Relaxed structures: LuMo on amorphous HfO2

The learned potential PET-MAD made the oxide and the electrode by melting and quenching. DFT then relaxed the atoms toward forces of 0.1 eV/Å.

A periodic stack of oxide and electrode (Hf42Lu27Mo27O84), relaxed in r2SCAN:
180
Lattice="10.5 0 0 0 10.5 0 0 0 26.0773" pbc="T T T"
O 8.831 3.054 0.189
Hf 3.865 5.692 0.287
Hf 5.394 0.151 0.464
O 1.252 2.192 0.925
Hf 6.841 7.036 0.98
O 6.869 9.181 0.988
O 0.144 7.803 1.161
O 0.636 4.66 1.529
O 5.435 5.729 1.626
O 8.987 0.768 1.669
O 3.421 4.221 1.734
O 2.98 6.86 1.775
O 1.766 10.014 1.834
O 4.516 9.482 1.968
Hf 10.278 9.654 2.034
O 8.598 6.53 2.109
O 5.908 1.137 2.244
Hf 0.079 6.269 2.497
Hf 1.872 3.284 2.55
O 6.464 7.533 2.936
Hf 2.939 8.692 2.919
Hf 6.45 9.587 3.137
Hf 4.181 5.474 3.317
O 8.675 8.941 3.342
Hf 8.874 1.845 3.496
O 0.138 2.943 3.605
O 1.021 7.753 3.575
O 2.803 1.873 3.746
O 10.387 0.182 3.818
Hf 4.845 1.841 3.811
O 5.348 3.812 3.79
O 2.307 4.865 3.993
Hf 8.078 7.088 4.066
O 4.194 7.446 4.084
O 9.638 5.612 4.189
O 7.565 0.54 4.324
O 7.988 3.414 4.345
O 5.018 10.44 4.424
O 2.303 9.608 4.854
Hf 1.241 1.189 5.103
O 6.753 8.661 5.144
Hf 9.908 3.92 5.426
Hf 9.018 9.939 5.398
O 9.672 1.698 5.53
O 4.566 5.309 5.564
O 6.98 6.149 5.604
O 9.392 7.882 5.615
Hf 1.059 8.107 5.631
O 5.683 2.098 5.749
Hf 6.396 4.068 5.686
Hf 5.132 7.359 5.872
O 1.329 3.121 6.009
Hf 2.514 4.945 6.194
O 2.73 7.039 6.182
Hf 6.012 0.095 6.291
O 0.348 9.903 6.417
O 0.326 5.491 6.48
O 4.703 9.094 6.739
O 8.352 4.213 6.783
O 7.895 10.347 6.983
Lu 8.751 6.433 7.176
Lu 2.911 10.101 7.279
Mo 4.992 2.286 8.025
Lu 1.96 2.503 8.108
Mo 2.338 7.399 8.239
Mo 0.856 5.602 8.606
Mo 0.383 8.793 8.632
Lu 8.527 3.432 8.832
Lu 8.092 10.089 9.077
Lu 3.752 4.92 9.327
Mo 5.045 10.277 9.644
Mo 6.344 1.766 10.012
Mo 6.483 7.447 9.996
Mo 1.923 9.901 10.026
Mo 4.095 7.973 10.071
Mo 0.216 1.374 10.235
Lu 9.137 6.599 10.354
Mo 0.784 3.987 10.498
Lu 3.584 2.026 10.94
Lu 6.348 4.527 11.182
Lu 1.583 6.987 11.34
Mo 6.355 9.163 11.618
Lu 9.916 9.543 11.837
Lu 8.519 2.185 12.183
Mo 2.521 4.335 12.267
Mo 4.449 6.615 12.353
Mo 1.062 1.978 12.466
Lu 2.874 9.559 12.601
Lu 7.397 6.891 13.242
Lu 5.689 0.887 13.31
Lu 10.206 5.081 13.408
Lu 4.569 3.901 14.06
Mo 5.119 8.491 14.061
Mo 2.795 6.453 14.222
Mo 2.685 1.477 14.348
Mo 0.109 8.021 14.278
Mo 8.203 9.567 14.265
Mo 0.42 0.179 14.549
Mo 10.187 2.463 14.931
Mo 7.959 1.385 15.043
Mo 1.749 3.835 14.988
Lu 7.428 4.135 15.31
Mo 5.161 6.591 15.595
Lu 2.735 9.191 15.833
Mo 1.114 6.587 15.915
Mo 6.551 9.259 15.913
Lu 8.433 7.075 16.262
Lu 5.34 1.483 16.714
Lu 9.207 10.35 17.125
Lu 1.745 1.641 17.15
Lu 10.206 4.333 17.402
Lu 3.324 4.717 17.388
Lu 4.848 8.15 18.188
Lu 6.432 5.321 18.47
O 5.747 1.476 18.923
O 8.617 10.474 19.288
O 0.095 4.87 19.548
Hf 4.415 2.759 19.62
O 5.931 8.99 19.821
O 3.118 4.516 19.876
O 5.093 6.612 19.879
Hf 1.367 3.293 20.04
O 7.682 6.412 19.99
Hf 6.794 0.244 20.092
Hf 10.363 0.109 20.289
O 2.879 1.908 20.604
O 10.35 2.072 20.699
O 5.653 4.087 20.745
Hf 9.437 5.92 20.802
O 1.747 9.946 20.784
O 10.044 8.44 20.971
Hf 6.519 7.628 21.207
Hf 4.123 5.549 21.348
O 7.402 1.595 21.497
O 8.806 4.168 21.569
O 5.128 0.457 21.696
O 2.384 6.389 21.793
Hf 1.434 8.163 21.756
Hf 3.195 0.39 21.95
O 7.278 9.479 21.968
Hf 7.005 3.453 22.075
O 1.18 3.578 22.177
O 9.87 0.313 22.323
O 0.038 6.268 22.509
O 8.136 7.065 22.47
O 3.209 8.938 22.547
O 5.122 7.061 22.554
Hf 10.007 2.406 22.702
O 3.631 4.373 22.966
Hf 9.101 8.959 22.985
Hf 6.611 0.599 23.346
Hf 1.593 5.149 23.402
O 0.674 8.749 23.449
O 5.641 2.488 23.478
O 7.173 4.735 23.597
O 2.704 1.258 23.69
O 8.151 2.285 23.761
O 10.024 4.133 23.964
Hf 8.899 5.936 24.095
Hf 4.138 8.193 24.21
O 8.18 10.197 24.313
Hf 3.853 2.896 24.405
O 5.299 9.897 24.489
O 0.197 1.759 24.709
O 2.719 6.696 24.701
O 9.25 7.819 24.723
O 2.227 3.979 25.09
O 0.358 5.902 25.188
Hf 7.037 3.61 25.261
Hf 0.812 7.917 25.349
O 2.578 9.201 25.334
O 5.057 4.059 25.582
O 5.201 7.163 25.632
Hf 1.85 0.599 25.734
Hf 8.921 1.015 25.689
O 6.775 1.429 25.677
O 7.758 5.557 25.813
Hf 0.254 3.697 25.856
O 3.779 1.35 26.026
O 10.489 10.046 25.999

A periodic stack of oxide and electrode (Hf42Lu27Mo27O84), relaxed in r2SCAN:
180
Lattice="10.5 0 0 0 10.5 0 0 0 25.6837" pbc="T T T"
Hf 7.362 0.072 0.058
Hf 2.346 10.364 0.204
Hf 5.071 2.859 0.306
O 8.893 8.158 0.336
O 6.189 8.958 0.263
O 0.308 0.873 0.569
O 4.137 0.932 0.585
O 0.363 5.739 1.079
O 3.354 8.548 1.113
Hf 2.234 6.747 1.408
O 8.178 0.503 1.821
O 3.67 3.021 1.808
O 6.769 6.715 1.839
O 6.006 3.761 1.92
Hf 5.162 8.16 1.924
O 4.121 6.251 2.013
O 9.032 3.382 2.18
Hf 9.612 8.364 2.226
O 2.212 0.195 2.279
Hf 10.011 1.484 2.347
O 1.111 8.075 2.405
O 5.439 10.092 2.599
Hf 3.959 1.092 2.693
O 1.995 5.133 2.805
Hf 10.397 4.762 2.965
O 9.274 6.537 2.967
Hf 4.042 4.546 3.105
O 7.878 8.649 3.231
O 10.26 10.135 3.163
Hf 7.227 3.333 3.404
O 0.641 2.695 3.615
O 5.878 1.77 3.822
Hf 7.308 6.711 3.89
Hf 7.192 10.479 3.868
O 5.538 7.811 3.97
Hf 1.588 9.459 3.998
O 8.439 1.706 4.137
O 3.518 2.59 4.223
O 5.855 4.958 4.22
O 8.394 4.748 4.347
O 2.88 7.906 4.64
O 3.399 10.475 4.55
O 0.44 7.939 4.923
O 0.462 4.934 5.047
O 3.28 5.001 5.086
Hf 1.891 3.313 5.327
O 8.545 9.98 5.438
O 5.937 10.223 5.429
Hf 4.463 8.757 5.565
Hf 4.676 1.471 5.693
O 8.173 7.188 5.749
O 0.693 10.317 5.733
Hf 1.821 6.535 5.821
Hf 9.483 1.273 5.918
Hf 9.128 5.248 6.186
O 5.714 3.002 6.432
Hf 5.022 5.012 6.374
Hf 9.729 8.68 6.365
O 0.615 2.296 6.54
O 5.258 7.142 6.519
O 3.073 2.286 6.707
O 10.422 6.638 6.931
O 7.128 5.145 7.001
O 4.166 10.414 7.119
Lu 2.001 0.482 7.359
Lu 6.96 7.19 7.785
Lu 7.197 3.155 8.005
Mo 3.628 6.705 8.116
Mo 8.855 0.383 8.465
Lu 10.396 2.952 8.496
Mo 3.061 4.453 8.467
Lu 5.888 10.397 8.612
Lu 0.181 6.406 9.009
Lu 2.48 8.509 9.984
Lu 5.434 5.556 10.224
Lu 8.348 8.69 10.235
Mo 8.222 1.508 10.478
Lu 0.373 0.319 10.64
Lu 3.533 0.925 10.584
Mo 2.258 5.502 10.582
Mo 5.28 8.391 10.566
Mo 5.986 2.532 10.98
Mo 0.93 3.179 11.108
Mo 3.741 3.679 11.405
Lu 8.673 4.666 11.484
Mo 6.202 10.334 11.837
Mo 3.702 6.859 12.367
Lu 0.295 7.686 12.525
Mo 3.773 9.577 12.821
Mo 2.328 2.231 12.934
Mo 9.799 2.314 12.908
Lu 6.905 7.493 12.888
Mo 8.578 10.165 12.902
Mo 7.027 2.063 13.201
Lu 1.544 4.952 13.438
Mo 4.561 1.406 13.718
Lu 5.14 4.399 13.661
Lu 0.89 10.428 13.95
Mo 8.352 3.862 14.312
Mo 3.146 7.831 14.648
Mo 9.356 6.072 14.752
Mo 8.923 8.523 14.873
Mo 0.568 2.815 15.213
Lu 5.726 9.611 15.213
Lu 8.453 0.994 15.524
Mo 2.999 3.132 15.726
Mo 3.058 0.624 15.777
Lu 6.835 6.114 15.772
Mo 0.81 8.241 15.753
Mo 3.647 5.597 15.927
Mo 1.131 5.728 16.019
Lu 5.672 2.733 16.537
Lu 8.98 3.611 17.094
Lu 0.511 0.544 17.534
Lu 3.12 8.564 17.637
Lu 9.657 6.932 17.793
Hf 3.407 1.362 18.449
Lu 1.548 4.161 18.414
Lu 5.537 6.075 18.521
O 9.256 1.839 18.636
O 5.293 2.106 18.799
O 1.53 2.023 19.073
O 6.802 9.857 19.06
Hf 7.312 1.331 19.204
O 3.663 10.053 19.311
O 4.405 7.543 19.711
O 0.32 10.294 19.85
O 4.712 4.796 19.911
Hf 8.357 4.789 19.868
O 7.154 6.452 20.017
O 9.977 6.818 20.081
O 7.189 3.224 20.223
Hf 5.337 9.518 20.231
O 1.975 5.154 20.276
O 10.189 3.872 20.422
Hf 10.411 1.749 20.46
Hf 5.128 3.065 20.914
Hf 0.169 8.665 20.901
O 5.953 0.873 21.034
Hf 3.536 6.154 20.988
O 8.6 0.988 21.057
O 3.47 2.08 21.419
Hf 0.374 5.528 21.513
O 1.746 7.343 21.507
Hf 7.455 7.125 21.881
O 5.903 8.48 21.904
O 8.935 8.55 21.935
O 8.716 5.346 22.045
O 3.906 4.478 22.233
O 0.696 1.969 22.332
Hf 7.321 1.179 22.614
O 6.207 2.887 22.695
O 6.249 5.684 22.747
O 0.693 9.331 22.745
O 3.876 7.071 22.886
Hf 2.523 2.81 22.985
O 1.307 4.533 23.02
O 8.69 2.54 23.42
Hf 7.605 4.235 23.511
O 0.089 6.821 23.482
Hf 2.058 7.926 23.6
O 6.338 10.371 23.772
O 7.594 7.783 23.913
Hf 5.311 8.653 23.938
Hf 4.525 5.365 23.993
Hf 9.607 8.619 24.024
O 3.444 9.327 24.192
O 8.911 0.074 24.311
O 2.04 1.283 24.349
Hf 10.467 1.602 24.307
O 3.733 3.555 24.604
Hf 0.329 5.226 24.861
O 8.702 5.333 24.89
O 6.174 4.566 25.027
O 2.34 6.272 25.011
O 0.199 3.32 25.135
O 5.291 6.932 25.091
O 0.979 8.821 25.177
O 6.705 1.851 25.476
Hf 7.28 6.641 25.626

A periodic stack of oxide and electrode (Hf42Lu27Mo27O84), relaxed in r2SCAN:
180
Lattice="10.5 0 0 0 10.5 0 0 0 24.8482" pbc="T T T"
O 0.5 1.67 0.011
O 5.815 0.895 0.126
Hf 2.993 7.482 0.069
Hf 4.762 4.468 0.269
Hf 0.834 4.764 0.496
Hf 6.418 9.404 0.623
Hf 1.873 0.174 0.687
O 9.451 5.893 0.846
Hf 10.414 7.949 0.936
O 7.704 2.586 1.114
O 6.821 5.589 1.06
O 8.196 8.304 1.295
O 10.402 9.952 1.257
Hf 9.536 1.396 1.371
O 1.512 6.566 1.402
O 4.213 6.294 1.528
O 10.062 3.493 1.63
O 2.601 8.954 1.619
O 3.622 0.829 1.828
O 2.339 4.145 1.857
O 4.972 3.417 2.027
Hf 8.297 4.502 2.017
Hf 6.042 1.636 2.057
O 7.302 0.052 2.222
O 5.351 8.924 2.308
O 1.219 1.332 2.438
Hf 5.997 6.947 2.511
Hf 2.948 2.497 2.948
O 10.201 8.003 3.029
Hf 2.923 5.903 3.152
Hf 3.661 9.62 3.178
Hf 8.554 9.234 3.276
O 9.385 0.774 3.393
O 6.729 5.135 3.434
O 7.314 2.599 3.616
O 9.155 5.159 3.724
O 4.821 1.677 3.85
O 7.458 7.611 3.896
O 2.547 7.934 3.941
O 4.634 6.68 4.049
O 3.659 4.123 4.224
Hf 0.675 0.88 4.408
Hf 5.68 3.678 4.369
O 1.294 5.635 4.424
O 2.674 0.448 4.477
O 1.514 2.867 4.499
Hf 10.373 4.125 4.899
Hf 0.711 7.696 4.868
O 4.68 9.431 4.998
O 7.793 9.981 5.084
Hf 7.717 5.991 5.223
O 10.461 9.583 5.152
Hf 7.982 1.403 5.284
O 9.91 2.103 5.528
Hf 3.875 7.687 5.84
Hf 4.509 0.8 5.854
O 6.135 2.157 5.898
O 6.182 4.824 5.896
O 9.583 6.984 5.914
O 8.727 4.369 6.188
Hf 2.642 4.083 6.254
O 3.579 5.775 6.295
O 1.952 7.942 6.499
O 3.315 2.178 6.614
O 0.694 4.342 6.743
Lu 8.813 8.992 6.797
Lu 6.884 3.572 7.606
Lu 10.359 2.439 7.779
Lu 9.567 5.73 7.847
Mo 4.193 5.585 8.287
Mo 6.613 6.504 8.342
Lu 5.361 9.141 8.447
Mo 8.081 0.753 8.638
Lu 1.919 7.956 8.718
Lu 3.441 2.173 8.823
Mo 10.22 10.341 9.396
Mo 5.978 1.085 9.631
Mo 2.42 4.934 9.705
Mo 8.512 2.87 10.04
Lu 8.183 8.277 9.954
Mo 5.306 4.15 10.114
Mo 7.529 5.24 10.405
Mo 3.224 10.076 10.599
Lu 0.924 2.087 10.924
Lu 10.405 5.365 10.943
Lu 4.95 7.111 10.881
Lu 8.403 0.363 11.733
Mo 5.305 9.938 11.673
Mo 3.506 3.885 11.786
Lu 0.633 9.011 11.86
Lu 6.022 2.226 12.173
Lu 2.29 6.492 12.484
Mo 8.349 6.941 12.601
Mo 3.109 0.658 12.896
Lu 8.67 3.745 12.98
Mo 5.819 5.196 12.964
Mo 6.866 8.896 13.386
Lu 1.355 3.799 13.881
Lu 0.242 1.014 14.084
Mo 10.207 6.314 14.112
Mo 4.104 2.754 14.159
Lu 4.285 8.126 14.307
Mo 9.129 8.965 14.429
Mo 3.884 5.247 14.536
Mo 5.472 0.438 14.754
Mo 7.37 6.227 14.766
Mo 7.796 1.171 14.922
Mo 6.479 3.424 14.871
Mo 1.111 8.765 14.893
Mo 2.948 0.183 15.342
Mo 1.782 6.067 15.583
Lu 9.243 3.99 16.196
Lu 6.832 8.71 16.451
Lu 2.613 3.027 16.799
Lu 9.834 0.029 16.851
Lu 9.845 7.184 16.936
Lu 5.249 5.368 16.992
Lu 2.682 8.31 17.344
Lu 6.024 1.892 17.465
O 4.377 3.41 17.944
O 9.029 8.839 18.252
O 9.619 5.216 18.352
O 6.611 7.208 18.498
O 0.981 7.52 18.749
O 0.134 0.393 18.762
O 1.539 3.331 18.788
Hf 1.17 5.358 18.865
O 3.91 8.689 19.123
O 6.672 3.151 19.194
Hf 7.65 5.221 19.189
O 6.607 0.461 19.448
Hf 4.717 6.877 19.655
Hf 7.658 8.469 19.746
Hf 0.21 9.104 19.769
Hf 1.166 1.678 19.893
Hf 4.725 3.792 19.92
O 3.216 5.538 19.874
Hf 4.724 10.334 19.989
O 4.104 1.766 20.278
O 8.563 6.834 20.459
O 1.824 10.207 20.478
Hf 7.778 2.04 20.629
O 5.971 5.423 20.672
O 9.908 1.994 20.822
O 8.235 4.086 20.826
O 5.966 8.647 20.803
O 8.998 9.482 20.882
O 0.789 5.428 21.053
O 0.627 8.194 21.577
O 1.877 2.105 21.737
O 3.735 3.94 21.828
O 6.184 2.722 21.87
O 4.139 10.101 21.943
O 7.556 0.713 22.208
Hf 10.038 6.584 22.168
Hf 6.925 4.711 22.327
Hf 2.431 5.386 22.338
Hf 2.027 9.516 22.447
Hf 3.74 1.944 22.548
Hf 5.151 8.132 22.628
O 3.081 7.576 22.692
O 0.192 0.117 22.763
Hf 0.187 2.233 22.932
Hf 8.873 9.818 22.941
O 8.466 5.715 23.075
O 8.835 2.93 23.237
O 5.922 6.358 23.292
O 1.223 3.876 23.539
O 7.017 8.767 23.529
O 2.669 0.559 23.719
O 0.863 6.249 23.666
Hf 7.181 1.971 23.839
O 9.42 8.012 23.826
O 6.376 3.871 24.093
O 3.241 5.505 24.231
O 3.965 2.887 24.254
O 1.455 8.809 24.387
O 4.565 8.69 24.522
O 8.467 0.457 24.614
Hf 7.656 6.928 24.573

A periodic stack of oxide and electrode (Hf42Lu27Mo27O84), relaxed in r2SCAN:
180
Lattice="10.5 0 0 0 10.5 0 0 0 25.8115" pbc="T T T"
O 9.734 0.56 0.036
O 9.224 8.557 0.09
O 1.426 2.022 0.508
Hf 5.632 4.748 0.498
O 4.731 0.515 0.562
Hf 3.542 7.383 0.635
Hf 7.516 7.422 0.686
O 9.306 6.109 0.881
O 7.391 0.188 1.005
Hf 3.396 2.061 0.967
O 8.897 3.138 1.081
O 5.612 8.098 1.295
O 1.665 6.662 1.38
O 0.95 9.95 1.524
Hf 7.251 2.091 1.921
O 6.93 5.625 1.891
O 4.251 5.805 1.899
Hf 9.38 9.888 1.863
O 3.281 8.838 2.085
O 5.386 3.207 2.166
Hf 5.095 9.834 2.241
Hf 9.103 4.792 2.393
Hf 2.395 5.071 2.494
O 8.188 8.317 2.486
O 0.45 4.043 2.568
O 2.774 3.091 2.665
O 3.518 0.765 2.884
O 8.837 1.034 2.898
Hf 1.928 9.944 3.322
O 6.117 0.976 3.366
O 7.752 3.636 3.461
Hf 5.67 5.456 3.637
O 10.306 9.391 3.703
Hf 4.453 2.506 4.026
O 9.613 6.012 3.982
O 1.046 1.097 4.138
O 1.668 5.338 4.301
O 5.076 9.188 4.256
Hf 1.087 3.074 4.354
Hf 8.563 7.782 4.408
O 6.981 6.65 4.584
O 4.301 6.548 4.722
Hf 9.52 0.636 4.816
O 9.718 2.723 4.993
O 8.037 9.613 5.035
O 5.767 3.943 5.07
O 2.372 9.149 5.17
Hf 6.242 0.001 5.293
O 2.948 2.995 5.261
Hf 7.799 3.431 5.595
Hf 3.227 5.029 5.642
O 4.86 1.355 5.772
Hf 0.13 5.847 5.797
O 7.794 1.43 5.949
Hf 4.081 8.167 5.906
O 9.989 7.758 6.017
O 1.086 4.118 6.281
O 2.017 6.789 6.378
O 8.895 4.893 6.492
O 10.272 10.497 6.593
Hf 1.052 8.951 6.785
O 5.489 9.365 6.863
O 4.609 6.689 7.42
Lu 4.331 0.766 7.833
Lu 9.078 0.858 8.221
Lu 1.742 3.39 8.171
Lu 5.058 4.632 8.38
Lu 2.565 6.597 8.494
Lu 8.645 4.684 8.644
Lu 5.514 8.171 8.891
Mo 2.727 9.33 9.342
Mo 1.369 0.82 9.606
Lu 6.631 2.249 10.142
Lu 0.046 8.447 10.141
Mo 10.181 2.722 10.293
Mo 3.454 2.04 10.445
Mo 0.548 5.051 10.494
Mo 3.071 4.58 10.764
Mo 7.332 9.911 10.762
Mo 4.668 10.438 10.927
Lu 7.99 6.768 11.269
Mo 9.399 0.573 11.405
Mo 5.448 5.013 11.367
Lu 3.027 7.445 11.585
Lu 1.898 10.446 12.355
Lu 8.355 3.669 12.543
Mo 4.771 2.7 12.565
Mo 0.192 6.425 12.594
Lu 1.261 3.284 12.822
Mo 6.838 0.537 12.944
Mo 9.591 9.009 12.915
Lu 5.802 8.221 13.068
Mo 6.51 5.402 13.565
Mo 4.34 0.161 14.003
Lu 3.611 5.37 13.958
Lu 9.329 1.14 14.333
Mo 1.365 7.539 14.343
Mo 8.806 6.297 14.364
Mo 3.22 2.249 14.714
Mo 8.153 8.831 14.927
Lu 6.256 2.805 15.245
Mo 0.492 5.208 15.27
Mo 3.468 8.497 15.409
Mo 6.232 10.063 15.535
Lu 1.512 10.415 15.54
Lu 5.815 6.87 16.031
Mo 2.918 3.94 16.395
Mo 2.785 6.251 16.801
Lu 10.291 7.959 16.815
Mo 8.222 0.567 16.968
Lu 0.147 2.587 17.004
Lu 8.414 5.01 17.434
Lu 4.391 1.116 17.561
Mo 0.801 5.387 17.887
Lu 7.182 8.95 18.362
Lu 2.775 8.586 18.472
Lu 4.96 4.469 18.556
O 0.608 8.917 18.766
O 0.606 1.717 18.891
Hf 9.926 0.098 19.147
Hf 7.322 2.07 19.249
O 3.777 10.338 19.19
O 5.264 2.354 19.348
O 7.622 4.121 19.308
Hf 1.383 3.239 19.963
O 1 5.309 20.016
Hf 10.406 7.197 19.954
O 3.262 4.139 20.095
O 8.837 8.653 20.137
O 3.932 7.886 20.255
O 6.377 9.622 20.29
O 8.635 1.144 20.496
O 2.737 1.868 20.707
O 5.314 5.092 20.677
Hf 3.019 6.094 20.702
Hf 4.437 9.675 20.946
O 9.174 5.947 21.082
Hf 7.282 4.996 21.196
O 1.483 7.581 21.174
O 0.611 0.342 21.415
Hf 4.51 2.96 21.361
O 6.659 2.864 21.578
O 0.052 3.162 21.627
Hf 7.537 8.791 21.693
Hf 9.663 1.339 22.209
O 6.933 6.906 22.185
O 4.492 0.963 22.272
Hf 2.278 1.082 22.491
O 1.844 5.373 22.457
O 2.912 9.54 22.532
Hf 10.26 5.037 22.634
O 3.874 6.637 22.7
O 5.624 9.065 22.676
O 2.957 3.029 22.93
O 8.623 10.02 22.876
O 8.226 4.395 22.95
Hf 2.04 7.679 23.141
O 5.212 4.127 23.321
O 10.456 6.912 23.529
Hf 6.892 2.978 23.694
O 0.626 1.316 23.816
Hf 5.655 7.212 23.811
Hf 3.276 4.772 23.903
O 8.729 2.021 24.04
O 6.432 0.945 24.134
Hf 4.727 10.344 24.172
O 2.978 0.752 24.628
O 0.127 4.416 24.597
O 2.194 6.396 24.84
O 4.107 8.483 24.785
O 1.275 8.705 24.817
O 6.874 8.67 24.819
Hf 8.024 10.37 24.841
O 4.547 6.021 25.139
O 6.902 6.063 25.117
Hf 1.2 0.075 25.417
Hf 10.182 2.691 25.434
Hf 0.257 6.938 25.54
O 6.623 3.121 25.728
O 3.68 3.761 25.785

A periodic stack of oxide and electrode (Hf42Lu27Mo27O84), relaxed in r2SCAN:
180
Lattice="10.5 0 0 0 10.5 0 0 0 25.8738" pbc="T T T"
Hf 1.136 0.98 0.129
Hf 2.081 4.572 0.082
Hf 6.013 3.916 0.175
Hf 6.838 7.055 0.415
O 9.704 1.678 0.544
Hf 7.654 0.877 0.824
O 7.531 5.196 0.893
Hf 10.146 8.306 0.866
O 5.726 1.914 0.96
O 0.018 4.314 0.957
O 1.002 9.769 1.22
O 6.167 9.935 1.359
O 3.787 9.074 1.548
O 1.248 7.278 1.589
O 8.709 9.563 1.784
O 2.341 5.017 1.926
O 1.353 1.907 1.981
O 5.598 4.28 2.133
O 7.876 2.307 2.274
O 9.471 7.045 2.373
O 6.685 7.195 2.365
Hf 9.87 2.687 2.518
Hf 0.588 5.546 2.71
Hf 2.176 8.713 2.685
O 4.004 0.806 2.989
Hf 5.483 2.393 2.959
Hf 7.321 5.156 3.024
O 9.203 4.513 3.117
Hf 5.242 9.657 3.183
Hf 8.25 8.318 3.432
Hf 2.347 1.773 3.702
O 0.986 3.629 3.848
O 6.41 0.797 3.881
O 3.763 8.392 3.961
O 1.574 10.268 3.956
O 9.6 1.365 4.062
O 1.521 6.942 4.13
O 3.933 2.992 4.277
O 6.601 3.576 4.345
O 6.593 8.76 4.481
O 7.99 6.527 4.561
O 9.779 8.859 4.747
O 5.106 5.831 4.8
Hf 7.658 1.774 5.296
Hf 3.365 6.929 5.338
Hf 0.05 0.206 5.393
O 1.579 1.764 5.651
O 8.811 3.243 5.812
Hf 5.049 3.954 5.812
O 10.351 5.391 5.809
Hf 0.124 7.307 5.8
Hf 6.447 6.901 5.869
Hf 1.199 3.868 5.968
O 2.947 4.921 6.182
O 4.728 7.938 6.385
O 8.758 0.515 6.455
O 6.011 2.163 6.451
O 1.921 7.596 6.651
Hf 8.863 4.541 7.235
O 0.724 10.267 7.337
O 9.905 7.768 7.568
Lu 2.24 1.299 7.841
Mo 6.35 5.359 8.328
Lu 5.125 8.194 8.445
Lu 5.647 2.208 8.539
Lu 9.402 0.63 8.564
Lu 3.187 4.635 8.578
Lu 1.272 8.478 8.559
Mo 0.232 3.355 8.656
Lu 8.509 7.292 9.086
Mo 4.05 10.196 10.006
Lu 8.071 3.557 10.231
Mo 0.219 5.119 10.334
Mo 1.325 2.332 10.538
Mo 5.444 5.481 10.56
Mo 6.637 10.422 10.6
Mo 3.662 1.956 10.934
Mo 3.477 7.651 10.929
Mo 6.172 8.101 11.055
Mo 8.986 9.295 11.158
Mo 0.698 7.138 11.468
Lu 1.414 10.049 11.575
Lu 2.836 4.742 11.85
Mo 10.206 3.385 12.232
Lu 8.366 6.238 12.185
Mo 9.235 0.922 12.252
Lu 5.88 2.412 12.485
Lu 4.408 9.811 12.764
Mo 2.517 7.496 13.341
Lu 5.475 6.413 13.369
Mo 0.368 5.408 13.531
Mo 10.138 8.434 13.5
Lu 2.105 2.077 13.654
Lu 7.367 9.474 13.834
Lu 8.214 3.623 14.355
Mo 1.694 9.568 14.637
Mo 9.981 0.856 14.681
Lu 2.946 5.067 15.259
Mo 8.734 6.695 15.26
Mo 4.329 7.91 15.332
Mo 0.215 3.341 15.436
Lu 4.15 0.388 15.631
Mo 0.67 6.791 15.605
Mo 6.828 7.938 16.263
Lu 6.008 5.287 16.428
Mo 1.408 0.832 16.552
Mo 2.402 8.423 16.703
Lu 7.137 0.586 16.925
Lu 9.794 9.015 17.109
Mo 1.809 3.088 17.241
Lu 9.272 4.861 17.465
Lu 9.79 1.62 18.234
O 7.078 4.832 18.249
Lu 4.407 1.993 18.327
Lu 4.926 8.833 18.262
O 6.661 2.075 18.392
Lu 2.038 5.844 18.4
Hf 7.124 6.732 19.036
O 10.406 5.775 19.137
O 9.028 3.416 19.351
O 10.343 9.036 19.367
Hf 1.914 9.645 19.398
O 5.22 6.952 19.471
O 6.197 10.064 19.756
O 3.401 0.939 19.913
Hf 6.963 3.465 19.857
O 1.837 7.462 20.027
Hf 8.222 9.827 20.049
O 4.925 3.228 20.128
Hf 0.247 3.897 20.185
O 9.412 0.969 20.338
O 8.346 7.77 20.27
O 3.749 8.977 20.285
Hf 10.369 7.286 20.505
O 7.152 5.387 20.742
O 2.765 5.14 20.802
Hf 3.814 6.99 20.883
Hf 3.137 2.854 21.026
O 1.045 2.433 21.326
Hf 4.844 10.401 21.278
O 0.16 5.292 21.65
O 1.345 9.944 21.654
O 7.232 3.166 21.884
O 6.68 0.4 22.163
Hf 10.344 0.793 22.156
O 8.915 9.73 22.194
O 3.918 1.446 22.323
O 4.977 6.06 22.425
O 0.13 7.579 22.495
O 5.255 8.747 22.474
O 2.741 7.334 22.607
Hf 6.791 5.114 22.68
Hf 1.886 5.403 22.826
O 2.91 3.698 22.956
O 7.678 7.15 23.051
Hf 7.176 9.208 23.305
O 9.313 2.118 23.41
Hf 7.143 1.891 23.519
Hf 1.506 8.899 23.474
O 5.726 3.446 23.886
Hf 9.5 6.647 23.907
O 8.421 4.842 23.967
Hf 4.386 7.217 24.038
O 0.702 0.143 24.114
Hf 3.887 2.319 24.226
O 0.431 5.12 24.324
O 5.387 0.903 24.415
O 3.287 8.938 24.553
O 7.769 0.054 24.722
O 2.858 5.965 24.66
O 0.414 7.923 24.881
O 1.265 2.813 25.048
Hf 9.682 3.43 24.991
O 5.844 8.456 25.006
O 5.61 5.891 25.163
O 7.673 2.715 25.405
O 8.582 7.547 25.523
O 3.123 0.951 25.592
O 3.883 3.659 25.765
Hf 4.593 10.057 25.796
